Relaxed structures: P63/mmc WS2(0001) on C2/m Zn2V2O7(110)

9 cells of WS2(0001) on 3 of Zn2V2O7(110), with [1-100] along [1-10]; the film is strained by +3.8% and −3.4% in the plane and +0.6% along its normal. The learned potential PET-MAD placed the film on the substrate, for up to three pairs of terminations. DFT then relaxed up to 6 Å on each side of the interface, with the rest of the substrate held and the rest of the film rigid, and the same atoms of each slab alone.

The interface (84 O, 72 S, 24 V, 36 W and 24 Zn atoms), relaxed in r2SCAN+rVV10:
240
Lattice="-0.7805 5.263 0 -14.9029 0 0 0 0 57.6" pbc="T T F"
O -10.332 2.389 6.87
O -5.364 2.389 6.87
O -0.397 2.389 6.87
O -12.2 0.078 7.002
O -7.232 0.078 7.002
O -2.264 0.078 7.002
Zn -13.904 3.667 7.511
Zn -8.936 3.667 7.511
Zn -3.969 3.667 7.511
V -11.433 1.421 7.725
V -6.466 1.421 7.725
V -1.498 1.421 7.725
O -12.592 2.457 8.478
O -7.625 2.457 8.478
O -2.657 2.457 8.478
O -10.486 0.749 9.041
O -5.518 0.749 9.041
O -0.551 0.749 9.041
O -14.522 3.949 9.364
O -9.555 3.949 9.364
O -4.587 3.949 9.364
V -15.451 5.051 10.25
V -10.484 5.051 10.25
V -5.516 5.051 10.25
Zn -13.08 2.77 10.507
Zn -8.112 2.77 10.507
Zn -3.144 2.77 10.507
O -13.749 0.965 11.053
O -8.781 0.965 11.053
O -3.814 0.965 11.053
O -11.84 4.314 11.084
O -6.872 4.314 11.084
O -1.905 4.314 11.084
O -14.327 3.763 11.912
O -9.359 3.763 11.912
O -4.392 3.763 11.912
O -11.589 1.865 12.05
O -6.622 1.865 12.05
O -1.654 1.865 12.05
Zn -12.277 0.043 12.458
Zn -7.309 0.043 12.458
Zn -2.341 0.043 12.458
V -10.671 3.072 12.818
V -5.703 3.072 12.818
V -0.735 3.072 12.818
O -11.589 4.16 13.746
O -6.622 4.16 13.746
O -1.654 4.16 13.746
O -14.761 2.174 14.033
O -9.793 2.174 14.033
O -4.825 2.174 14.033
O -12.964 0.188 14.319
O -7.997 0.188 14.319
O -3.029 0.188 14.319
V -13.883 1.276 15.248
V -8.915 1.276 15.248
V -3.948 1.276 15.248
Zn -12.277 4.305 15.608
Zn -7.309 4.305 15.608
Zn -2.341 4.305 15.608
O -12.964 2.483 16.015
O -7.997 2.483 16.015
O -3.029 2.483 16.015
O -10.241 0.594 16.171
O -5.273 0.594 16.171
O -0.305 0.594 16.171
O -12.752 0.036 16.925
O -7.784 0.036 16.925
O -2.817 0.036 16.925
O -10.809 3.41 17.081
O -5.841 3.41 17.081
O -0.873 3.41 17.081
Zn -11.496 1.587 17.489
Zn -6.529 1.587 17.489
Zn -1.561 1.587 17.489
V -14.858 4.617 17.849
V -9.89 4.617 17.849
V -4.923 4.617 17.849
O -10.028 0.442 18.778
O -5.061 0.442 18.778
O -0.093 0.442 18.778
O -13.98 3.719 19.064
O -9.012 3.719 19.064
O -4.045 3.719 19.064
O -12.184 1.733 19.35
O -7.216 1.733 19.35
O -2.249 1.733 19.35
V -13.102 2.821 20.279
V -8.135 2.821 20.279
V -3.167 2.821 20.279
Zn -10.716 0.587 20.639
Zn -5.748 0.587 20.639
Zn -0.78 0.587 20.639
O -12.207 4.02 21.057
O -7.231 4.008 21.071
O -2.271 4.016 21.066
O -14.402 2.122 21.211
O -9.425 2.11 21.207
O -4.467 2.118 21.205
O -11.919 1.576 22.007
O -6.946 1.552 22.025
O -1.989 1.569 22.007
O -15.005 4.923 22.008
O -10.038 4.91 22.024
O -5.064 4.922 22.026
Zn -10.681 3.107 22.593
Zn -5.718 3.117 22.583
Zn -0.752 3.12 22.573
V -13.286 0.828 22.815
V -8.321 0.82 22.826
V -3.355 0.839 22.824
O -14.179 1.893 23.767
O -9.215 1.907 23.759
O -4.255 1.921 23.76
O -13.255 5.064 23.968
O -8.325 5.067 24.011
O -3.331 5.108 24.009
O -11.176 3.38 24.606
O -6.183 3.443 24.593
O -1.235 3.412 24.569
V -12.352 4.428 25.316
V -7.37 4.451 25.334
V -2.39 4.454 25.322
Zn -14.852 2.21 25.602
Zn -9.866 2.189 25.602
Zn -4.9 2.224 25.602
O -10.821 0.512 26.044
O -0.854 0.531 26.063
O -5.87 0.562 26.056
O -13.482 3.508 26.19
O -8.451 3.468 26.203
O -3.495 3.517 26.203
S -0.776 3.054 28.945
S -2.024 0.126 28.97
S -13.655 0.728 28.955
S -10.426 1.335 29.025
S -7.234 1.895 29.022
S -4.034 2.459 28.995
S -12.413 3.659 29.005
S -9.229 4.247 29.039
S -6.018 4.804 29.013
W -11.926 0.17 30.55
W -2.258 1.907 30.523
W -13.928 2.504 30.518
W -1.033 4.839 30.505
W -8.7 0.754 30.598
W -5.484 1.321 30.574
W -10.701 3.097 30.594
W -7.483 3.669 30.588
W -4.26 4.245 30.552
S -1.983 0.138 32.087
S -13.694 0.728 32.08
S -10.466 1.309 32.142
S -7.216 1.894 32.15
S -3.983 2.47 32.11
S -0.776 3.067 32.068
S -12.479 3.653 32.115
S -5.988 4.811 32.135
S -9.225 4.238 32.158
S -11.921 0.208 35.239
S -8.696 0.793 35.239
S -5.471 1.378 35.239
S -2.246 1.963 35.239
S -13.924 2.547 35.239
S -10.699 3.132 35.239
S -7.474 3.717 35.239
S -4.249 4.302 35.239
S -1.024 4.886 35.239
W -1.989 0.189 36.801
W -13.667 0.774 36.801
W -10.442 1.359 36.801
W -7.217 1.943 36.801
W -3.992 2.528 36.801
W -0.767 3.113 36.801
W -12.445 3.698 36.801
W -9.22 4.282 36.801
W -5.995 4.867 36.801
S -11.921 0.208 38.362
S -8.697 0.792 38.362
S -5.471 1.377 38.362
S -2.247 1.962 38.362
S -13.924 2.547 38.362
S -10.699 3.131 38.362
S -7.474 3.716 38.362
S -4.249 4.301 38.362
S -1.024 4.886 38.362
S -1.995 0.193 41.488
S -13.673 0.778 41.488
S -10.448 1.363 41.488
S -7.223 1.947 41.488
S -3.998 2.532 41.488
S -0.773 3.117 41.488
S -12.45 3.702 41.488
S -9.225 4.286 41.488
S -6 4.871 41.488
W -11.926 0.213 43.048
W -8.701 0.798 43.048
W -5.476 1.383 43.048
W -2.251 1.967 43.048
W -13.929 2.552 43.048
W -10.704 3.137 43.048
W -7.479 3.722 43.048
W -4.254 4.306 43.048
W -1.029 4.891 43.048
S -1.994 0.193 44.609
S -13.672 0.778 44.609
S -10.447 1.363 44.609
S -7.222 1.948 44.609
S -3.997 2.533 44.609
S -0.772 3.117 44.609
S -12.45 3.702 44.609
S -9.225 4.287 44.609
S -6 4.872 44.609
S -11.916 0.249 47.668
S -8.691 0.834 47.668
S -5.466 1.419 47.668
S -2.241 2.003 47.668
S -13.919 2.588 47.668
S -10.694 3.173 47.668
S -7.469 3.758 47.668
S -4.244 4.343 47.668
S -1.019 4.927 47.668
W -1.985 0.227 49.228
W -13.663 0.812 49.228
W -10.438 1.397 49.228
W -7.213 1.982 49.228
W -3.988 2.566 49.228
W -0.763 3.151 49.228
W -12.441 3.736 49.228
W -9.216 4.321 49.228
W -5.991 4.905 49.228
S -11.916 0.244 50.789
S -8.691 0.829 50.789
S -5.466 1.414 50.789
S -2.241 1.998 50.789
S -13.919 2.583 50.789
S -10.694 3.168 50.789
S -7.469 3.753 50.789
S -4.244 4.338 50.789
S -1.019 4.922 50.789

The strained slab of P63/mmc WS2(0001) alone (72 S and 36 W atoms), relaxed in r2SCAN+rVV10:
108
Lattice="-0.7805 5.263 0 -14.9029 0 0 0 0 35.84" pbc="T T F"
S -1.997 0.15 7.035
S -13.674 0.735 7.035
S -10.449 1.32 7.035
S -7.224 1.904 7.035
S -3.999 2.489 7.035
S -0.774 3.074 7.035
S -12.452 3.659 7.035
S -9.227 4.244 7.035
S -6.002 4.829 7.035
W -11.928 0.172 8.595
W -8.703 0.757 8.595
W -5.478 1.342 8.595
W -2.252 1.927 8.595
W -13.93 2.511 8.595
W -10.705 3.096 8.595
W -7.48 3.681 8.595
W -4.255 4.266 8.595
W -1.03 4.851 8.595
S -1.997 0.15 10.155
S -13.674 0.735 10.155
S -10.45 1.32 10.155
S -7.225 1.905 10.155
S -4 2.49 10.155
S -0.774 3.075 10.155
S -12.452 3.659 10.155
S -9.227 4.244 10.155
S -6.002 4.829 10.155
S -11.928 0.197 13.235
S -8.703 0.782 13.235
S -5.478 1.367 13.235
S -2.253 1.951 13.235
S -13.931 2.536 13.235
S -10.706 3.121 13.235
S -7.481 3.706 13.235
S -4.256 4.29 13.235
S -1.031 4.875 13.235
W -1.997 0.178 14.796
W -13.675 0.763 14.796
W -10.449 1.347 14.796
W -7.224 1.932 14.796
W -3.999 2.517 14.796
W -0.774 3.102 14.796
W -12.452 3.687 14.796
W -9.227 4.271 14.796
W -6.002 4.856 14.796
S -11.929 0.196 16.357
S -8.704 0.781 16.357
S -5.479 1.366 16.357
S -2.254 1.951 16.357
S -13.932 2.535 16.357
S -10.707 3.12 16.357
S -7.482 3.705 16.357
S -4.257 4.29 16.357
S -1.032 4.875 16.357
S -2.002 0.182 19.483
S -13.68 0.766 19.483
S -10.455 1.351 19.483
S -7.23 1.936 19.483
S -4.005 2.521 19.483
S -0.78 3.106 19.483
S -12.458 3.69 19.483
S -9.233 4.275 19.483
S -6.008 4.86 19.483
W -11.934 0.202 21.044
W -8.709 0.786 21.044
W -5.484 1.371 21.044
W -2.259 1.956 21.044
W -13.937 2.541 21.044
W -10.711 3.126 21.044
W -7.486 3.71 21.044
W -4.261 4.295 21.044
W -1.036 4.88 21.044
S -2.002 0.182 22.604
S -13.679 0.767 22.604
S -10.454 1.352 22.604
S -7.229 1.937 22.604
S -4.004 2.521 22.604
S -0.779 3.106 22.604
S -12.457 3.691 22.604
S -9.232 4.276 22.604
S -6.007 4.86 22.604
S -11.923 0.238 25.663
S -8.698 0.823 25.663
S -5.473 1.407 25.663
S -2.248 1.992 25.663
S -13.926 2.577 25.663
S -10.701 3.162 25.663
S -7.476 3.747 25.663
S -4.251 4.331 25.663
S -1.026 4.916 25.663
W -1.993 0.216 27.224
W -13.671 0.801 27.224
W -10.446 1.386 27.224
W -7.221 1.97 27.224
W -3.995 2.555 27.224
W -0.77 3.14 27.224
W -12.448 3.725 27.224
W -9.223 4.309 27.224
W -5.998 4.894 27.224
S -11.924 0.233 28.784
S -8.698 0.818 28.784
S -5.474 1.403 28.784
S -2.248 1.987 28.784
S -13.926 2.572 28.784
S -10.701 3.157 28.784
S -7.476 3.742 28.784
S -4.251 4.326 28.784
S -1.026 4.911 28.784
